Relaxed structures: Nb3Fe on amorphous SiO2

The learned potential PET-MAD made the oxide and the electrode by melting and quenching. DFT then relaxed the atoms toward forces of 0.1 eV/Å.

A periodic stack of oxide and electrode (Fe19Nb55O68Si34), relaxed in r2SCAN:
176
Lattice="10.5 0 0 0 10.5 0 0 0 24.7653" pbc="T T T"
O 6.321 3.746 0.024
O 9.336 3.158 0.252
Si 6.817 5.209 0.518
O 5.565 9.934 0.507
O 8.137 10.427 0.499
O 3.211 4.968 0.627
Si 4.008 6.385 0.552
Si 4.242 0.363 0.826
O 5.551 6.126 0.841
Si 0.346 7.417 0.991
O 1.253 3.178 1.097
O 0.828 5.862 1.093
O 9.259 7.449 1.274
O 3.042 9.911 1.299
Si 1.858 4.658 1.449
Si 10.239 2.733 1.515
O 3.474 7.356 1.721
O 7.806 5.324 1.798
O 10.001 1.151 1.898
Si 8.474 0.514 1.973
O 4.521 1.482 1.971
O 1.098 8.334 2.091
Si 2.671 8.661 2.24
O 7.596 1.85 2.263
Si 8.43 6.683 2.453
O 9.84 3.678 2.782
O 2.19 4.571 3.034
O 7.207 7.58 2.973
O 8.056 10.004 3.16
O 5.894 3.462 3.294
Si 4.809 2.193 3.392
Si 7.107 2.39 3.707
O 9.448 6.482 3.68
O 3.041 9.062 3.749
Si 7.194 8.849 3.985
O 3.429 2.49 4.159
O 5.936 1.354 4.309
Si 2.285 3.633 4.343
O 5.602 9.055 4.271
Si 9.849 3.441 4.38
O 8.415 2.658 4.647
O 0.865 2.863 4.665
O 1.207 6.642 4.886
Si 4.143 8.736 4.892
Si 10.08 6.417 5.199
O 3.873 7.154 5.298
O 9.781 4.719 5.392
O 7.948 8.627 5.372
O 2.772 4.64 5.529
Si 2.533 6.318 5.855
O 3.865 9.674 6.201
Nb 8.517 7.969 7.138
Nb 4.438 1.001 7.27
Nb 9.377 4.91 7.66
Nb 0.829 6.869 7.809
Nb 5.39 4.318 7.929
Nb 2.441 4.588 7.944
Nb 2.827 9.091 8.019
Fe 7.041 6.488 8.159
Nb 4.429 6.906 8.189
Nb 6.835 1.569 8.411
Nb 0.396 9.511 8.542
Nb 9.594 1.862 8.665
Fe 7.445 4.178 8.807
Nb 2.051 1.349 8.922
Fe 3.938 2.664 8.878
Fe 8.643 9.979 8.947
Nb 6.784 8.613 9.491
Nb 9.08 6.417 9.844
Nb 4.633 0.238 9.909
Nb 0.734 4.076 10.052
Nb 1.76 7.095 10.195
Fe 4.286 8.028 10.193
Nb 3.504 4.757 10.35
Fe 0.126 1.188 10.559
Nb 5.802 2.849 10.648
Nb 8.652 3.495 10.629
Nb 6.086 5.995 10.606
Nb 7.785 0.531 11.007
Nb 9.933 8.889 11.041
Nb 2.351 9.794 11.079
Nb 2.688 2.096 11.783
Nb 7.886 7.649 12.187
Nb 0.08 5.917 12.296
Nb 3.572 7.125 12.348
Nb 5.599 9.291 12.319
Fe 4.8 1.129 12.383
Nb 4.936 4.246 12.635
Fe 1.189 8.565 12.79
Nb 10.026 2.86 12.882
Nb 0.156 0.226 12.989
Nb 7.867 4.794 13.077
Fe 6.054 6.733 13.182
Fe 8.027 9.991 13.221
Nb 2.13 4.449 13.287
Nb 7.039 1.877 13.434
Nb 3.171 10.133 13.979
Nb 9.829 8.116 14.302
Nb 4.132 2.528 14.543
Nb 2.148 7.079 14.604
Fe 4.462 8.152 14.747
Fe 5.72 0.197 14.808
Fe 6.42 3.733 14.94
Nb 6.884 8.515 14.949
Nb 1.195 2.032 14.957
Nb 10.14 5.218 15.104
Nb 4.873 5.599 15.064
Fe 7.702 6.161 15.087
Fe 8.705 2.846 15.21
Nb 8.947 0.385 15.335
Nb 1.084 9.664 15.844
Fe 3.456 1.107 16.185
Nb 2.272 4.464 16.287
Nb 6.521 1.766 16.478
Fe 0.799 7.102 16.616
Nb 4.544 9.52 16.707
Nb 7.617 4.804 16.809
Nb 8.906 7.899 16.882
Nb 10.043 2.969 17.088
Nb 3.27 6.933 17.133
Fe 7.063 9.684 17.232
Nb 4.597 3.705 17.275
Nb 5.876 7.038 17.296
Fe 1.888 2.384 17.468
Nb 0.258 5.54 18.002
O 7.107 1.028 18.335
O 9.4 2.068 18.973
Si 7.026 8.788 19.266
O 2.35 1.719 19.417
Si 0.591 2.052 19.48
O 6.441 7.204 19.464
Si 7.908 1.734 19.554
O 4.795 2.771 19.632
O 1.53 5.842 19.934
O 7.291 3.195 19.96
Si 3.469 2.236 20.432
O 0.472 3.475 20.431
O 5.473 5.13 20.439
O 6.04 9.67 20.363
O 8.237 8.817 20.493
O 0.327 0.863 20.613
Si 5.871 3.585 20.595
Si 6.378 6.391 20.869
O 7.912 0.904 20.957
Si 1.607 4.457 20.97
O 2.942 3.594 21.155
Si 1.807 6.817 21.289
O 3.302 7.379 21.271
Si 7.346 9.916 21.334
O 7.803 5.809 21.37
O 3.937 1.17 21.529
O 0.815 8.014 21.621
O 5.735 7.281 22.054
Si 0.374 0.689 22.202
O 5.643 3.253 22.165
O 1.628 5.49 22.245
Si 4.273 7.802 22.507
O 1.831 0.186 22.673
O 9.941 9.954 22.721
Si 3.417 0.322 22.798
O 8.029 2.947 22.831
Si 8.584 5.936 22.79
O 4.155 9.385 22.755
O 0.034 2.112 22.929
O 9.732 4.781 22.936
O 9.139 7.424 22.882
Si 10.391 8.405 22.908
O 7.126 9.67 22.927
Si 6.552 2.87 23.449
Si 9.484 3.24 23.411
O 6.313 1.37 23.888
O 3.812 7.049 23.855
O 7.539 5.808 23.983
O 3.731 1.045 24.21
O 0.667 8.082 24.3
Si 6.814 10.418 24.331

A periodic stack of oxide and electrode (Fe19Nb55O68Si34), relaxed in r2SCAN:
176
Lattice="10.5 0 0 0 10.5 0 0 0 26.7012" pbc="T T T"
O 5.787 5.333 0.204
Si 3.641 8.44 0.497
Si 5.577 3.791 0.641
O 9.704 3.836 0.69
Si 0.563 4.737 0.777
O 7.042 3.149 0.874
O 1.919 3.86 0.94
Si 6.192 6.749 0.881
O 7.6 10.031 1.04
O 4.824 7.561 1.17
Si 8.505 3.186 1.579
O 3.107 9.433 1.649
O 2.845 1.552 1.726
O 8.921 1.665 1.923
O 4.492 3.687 1.851
Si 2.947 3.15 1.976
O 0.393 5.74 2.034
O 7.121 6.405 2.172
Si 8.265 0.239 2.324
Si 2.778 0.193 2.607
O 8.289 4.072 2.914
O 9.369 9.723 2.89
O 1.326 10.443 3.251
Si 7.791 5.538 3.378
O 7.144 0.49 3.463
O 2.465 3.5 3.466
Si 0.214 6.342 3.524
O 0.647 7.895 3.507
O 3.802 0.42 3.841
Si 0.192 9.416 3.755
O 9.131 6.26 3.95
O 5.076 7.504 4.104
O 6.593 5.321 4.47
O 1.225 5.569 4.523
Si 2.413 4.485 4.742
O 3.887 5.199 4.879
Si 5.223 6.062 4.892
Si 7.031 0.294 5.07
O 10.379 9.63 5.327
Si 4.148 0.446 5.421
O 6.801 9.191 5.372
O 5.668 1.052 5.55
Si 5.412 8.378 5.46
O 8.384 0.792 5.788
O 4.231 9.373 5.889
O 2.143 3.606 6.034
O 0.441 1.589 6.069
Si 9.896 0.367 6.261
O 5.484 6.938 6.332
O 3.08 1.172 6.384
Si 1.751 2.248 6.878
O 9.842 10.459 7.841
Nb 5.769 6.318 8.467
Nb 5.694 3.777 8.659
Nb 8.229 5.147 8.704
Nb 3.187 0.736 8.772
Nb 10.017 1.876 9.129
Fe 10.352 4.373 9.185
Nb 2.018 3.34 9.346
Nb 2.911 6.734 9.321
Nb 5.805 9.24 9.301
Nb 8.463 9.372 9.349
Nb 0.824 9.66 9.37
Nb 10.335 6.994 9.778
Fe 3.303 9.087 9.795
Nb 6.943 1.213 9.856
Fe 8.317 3.212 10.208
Fe 4.092 4.707 10.156
Fe 7.763 7.243 10.273
Nb 4.345 2.271 10.605
Fe 1.469 5.478 10.725
Nb 5.282 7.334 10.945
Nb 1.707 0.831 11.246
Nb 6.492 4.755 11.18
Fe 9.307 5.304 11.153
Fe 0.144 3.286 11.299
Nb 9.34 0.995 11.632
Nb 4.634 10.255 11.632
Nb 2.205 8.236 11.775
Fe 2.336 3.571 11.899
Nb 9.961 8.693 11.961
Nb 7.236 9.458 12.079
Nb 3.502 5.81 12.435
Nb 6.532 1.952 12.586
Fe 4.71 3.733 12.599
Nb 8.093 6.664 12.817
Nb 8.73 3.648 12.972
Nb 0.479 5.607 12.995
Nb 3.305 1.685 13.262
Nb 4.835 8.042 13.573
Fe 3.164 9.808 13.88
Nb 0.829 10.303 13.876
Nb 0.527 2.574 13.996
Nb 6.026 5.122 14.143
Nb 8.647 0.41 14.267
Nb 2.764 4.324 14.625
Nb 2.131 7.571 14.612
Nb 5.67 0.084 14.757
Fe 4.862 2.479 14.751
Nb 7.017 7.894 15.145
Nb 9.967 8.082 15.055
Nb 7.125 2.788 15.262
Nb 9.191 5.202 15.338
Fe 1.199 5.822 15.87
Nb 2.799 1.317 15.977
Fe 9.363 2.737 15.994
Fe 1.835 9.548 16.083
Nb 4.323 6.665 16.162
Fe 4.214 9.135 16.212
Fe 6.814 5.616 16.456
Fe 8.43 9.266 16.536
Nb 10.483 0.52 16.557
Nb 0.976 3.571 16.723
Nb 4.742 3.849 16.726
Fe 7.851 0.917 16.877
Nb 5.51 1.202 17.393
Nb 8.695 7.03 17.428
Nb 1.454 7.844 17.616
Nb 6.177 8.854 17.671
Nb 7.623 3.341 17.808
Nb 2.992 5.25 18.147
Nb 3.245 10.09 18.328
Nb 5.95 5.814 18.5
Nb 2.883 2.568 18.555
O 10.1 6.973 18.918
Nb 4.019 7.722 18.901
Nb 5.434 3.084 19.384
Si 1.123 8.992 19.957
O 1.295 2.355 20.273
O 0.551 5.028 20.406
Si 10.422 6.546 20.434
O 10.183 9.707 20.438
O 2.233 10.242 20.589
O 9.381 3.06 20.975
Si 0.409 3.562 21.022
O 1.004 7.633 21
Si 1.819 1.131 21.311
O 6.745 2.862 21.403
O 9.082 6.494 21.368
O 8.445 0.653 21.711
Si 8.259 2.228 21.775
O 3.958 7.273 21.9
Si 9.824 10.307 21.875
O 2.987 1.946 22.103
O 6.771 7.632 22.178
O 0.555 0.815 22.284
O 3.409 4.672 22.36
O 1.014 3.611 22.544
Si 7.983 6.592 22.535
O 7.226 5.18 22.757
Si 5.289 7.726 22.807
Si 2.585 3.354 22.86
Si 6.808 3.657 22.907
Si 3.577 6.118 23.066
O 9.646 9.264 23.069
O 8.126 2.776 23.325
O 5.035 9.176 23.436
O 5.492 3.379 23.742
O 4.974 6.495 23.876
O 8.689 7.042 23.929
O 2.38 6.28 24.128
O 2.989 3.097 24.403
Si 9.598 8.321 24.366
O 4.577 0.981 24.477
Si 4.49 2.557 24.718
O 0.567 7.904 24.848
Si 5.073 9.998 24.823
Si 1.571 6.8 25.44
O 6.581 10.027 25.369
O 8.98 9.119 25.627
O 4.135 9.33 25.943
O 0.733 5.587 26.109
O 4.875 2.909 26.209
Si 7.555 9.212 26.362
O 2.517 7.436 26.594
O 7.054 7.687 26.59

A periodic stack of oxide and electrode (Fe19Nb55O68Si34), relaxed in r2SCAN:
176
Lattice="10.5 0 0 0 10.5 0 0 0 27.6306" pbc="T T T"
Si 8.811 7.643 0.761
O 2.692 0.581 0.941
O 7.328 8.211 1.07
Si 6.104 9.263 1.194
O 6.46 0.37 1.32
Si 5.528 1.694 1.358
O 9.25 6.21 1.426
O 9.83 8.674 1.433
O 6.067 3.188 1.852
O 0.426 0.343 2.03
O 1.409 6.006 2
O 3.563 4.335 2.184
Si 1.949 0.807 2.349
Si 10.371 5.729 2.512
O 4.367 1.762 2.56
O 3.927 6.823 2.637
O 5.399 8.916 2.597
Si 10.009 9.695 2.632
Si 2.816 5.668 2.748
Si 4.698 3.36 2.802
O 10.253 4.149 2.82
O 1.604 2.304 2.884
O 8.617 10.28 3.255
O 2.645 10.405 3.472
Si 4.836 7.773 3.579
Si 0.353 2.934 3.706
O 10.099 6.469 3.934
O 0.292 9.012 3.869
O 9.562 2.053 4.114
O 4.886 3.741 4.343
O 2.444 5.502 4.316
O 6.068 6.953 4.299
Si 8.682 0.77 4.557
O 3.88 8.452 4.685
Si 3.224 9.922 4.911
O 7.159 1.184 4.974
O 1.074 3.368 5.101
O 4.44 0.466 5.252
Si 0.308 9.394 5.438
Si 9.944 6.524 5.537
Si 1.865 4.687 5.579
Si 6.695 6.494 5.74
O 9.605 10.482 5.682
O 8.339 6.229 5.791
O 1.83 9.841 5.819
Si 5.816 1 5.921
Si 4.843 3.934 5.956
O 5.887 5.155 6.228
O 0.634 5.594 6.222
O 10.383 7.987 6.201
O 3.256 4.281 6.421
O 5.376 2.484 6.554
O 6.48 7.717 6.78
O 6.367 10.408 7.01
O 4.128 9.133 7.305
Si 5.704 8.911 7.69
Nb 0.856 7.613 8.691
Nb 7.544 7.054 9.057
Nb 6.95 0.401 9.193
Nb 4.698 2.001 9.318
Nb 2.693 4.257 9.255
Nb 3.657 9.33 9.271
Nb 10.219 2.945 9.545
Nb 4.925 6.003 9.914
Fe 2.838 7.142 9.885
Fe 5.944 8.663 9.887
Nb 9.95 10.279 9.938
Nb 2.095 1.44 10.063
Fe 0.967 5.669 10.097
Fe 9.652 7.648 10.168
Nb 6.528 3.925 10.326
Fe 1.577 9.479 10.503
Nb 9.163 5.13 10.816
Fe 7.933 9.359 10.764
Nb 8.156 1.792 11.074
Fe 1.201 3.571 11.209
Fe 7.318 6.932 11.253
Nb 5.639 0.549 11.64
Fe 2.851 5.382 11.635
Fe 0.38 1.216 11.692
Nb 4.133 3.273 11.678
Nb 1.247 7.48 11.919
Nb 4.202 8.024 12.034
Nb 3.11 0.156 12.306
Fe 9.334 8.089 12.367
Fe 0.5 5.277 12.647
Fe 9.046 10.35 12.576
Nb 5.594 5.728 12.701
Nb 9.624 3.111 12.824
Nb 6.844 8.538 13.057
Nb 6.734 3.336 13.218
Nb 2.073 2.755 13.361
Nb 0.875 9.83 13.439
Nb 8.698 5.921 13.52
Fe 4.799 1.689 13.711
Nb 2.612 5.703 13.946
Nb 7.577 0.758 14.038
Fe 0.366 7.296 14.429
Fe 2.63 8.425 14.36
Nb 4.792 9.886 14.458
Nb 0.011 1.475 14.852
Nb 9.108 8.924 14.851
Nb 4.592 3.808 14.976
Nb 4.724 7.19 15.002
Nb 10.477 4.66 15.381
Nb 8.173 3.289 15.596
Nb 7.072 5.985 15.607
Nb 2.977 1.021 15.707
Nb 6.021 1.565 16.122
Nb 6.689 8.993 16.241
Nb 1.812 6.689 16.334
Fe 8.672 0.695 16.484
Nb 2.181 3.651 16.534
Nb 0.709 9.588 16.493
Fe 4.307 5.45 16.798
Nb 9.302 7.021 16.908
Nb 3.603 8.611 17.121
Fe 6.204 3.99 17.321
Nb 10.22 2.211 17.465
Nb 4.164 2.736 18.014
Nb 6.178 6.96 17.957
Nb 8.536 4.664 18.067
Nb 8.501 9.588 18.09
Nb 5.223 10.46 18.15
Nb 2.309 0.347 18.218
Nb 0.593 4.885 18.349
Nb 7.256 2.171 18.446
Nb 0.764 7.874 18.521
Nb 3.173 5.901 18.631
Nb 5.7 4.857 19.395
O 7.097 10.455 19.763
Si 10.194 9.396 20.301
O 6.374 8.131 20.712
O 0.093 0.436 20.802
O 1.033 8.537 21.006
Si 7.313 9.477 21.044
O 8.865 9.043 21.248
O 2.373 6.309 21.421
O 4.941 5.937 21.476
O 3.794 8.401 21.501
Si 5.201 7.593 21.677
Si 2.255 7.908 21.82
O 0.786 2.563 22.025
O 3.086 3.922 22.169
Si 3.526 5.464 22.213
Si 0.276 1.044 22.262
O 6.824 9.947 22.546
Si 1.699 3.519 22.934
O 5.698 7.733 23.21
O 1.264 0.196 23.306
O 9.514 0.873 23.34
O 0.874 4.86 23.365
O 2.063 7.972 23.441
O 3.676 5.97 23.747
Si 6.566 8.961 23.821
O 2.087 2.765 24.302
Si 0.057 0.186 24.443
O 7.896 8.308 24.461
Si 2.838 7.1 24.581
O 9.813 6.481 24.714
Si 0.526 5.412 24.864
O 5.709 9.676 24.993
O 10.218 9.23 25.061
Si 9.248 7.921 25.238
O 1.765 6.276 25.474
O 0.314 1.288 25.621
O 3.735 8.005 25.558
Si 1.213 2.652 25.662
O 0.351 4.051 25.781
Si 4.521 9.335 26.046
O 3.473 0.078 26.124
O 2.306 2.458 26.828
O 8.988 7.649 26.804
Si 3.291 1.245 27.24
O 5.154 9.078 27.523
O 4.778 1.819 27.559
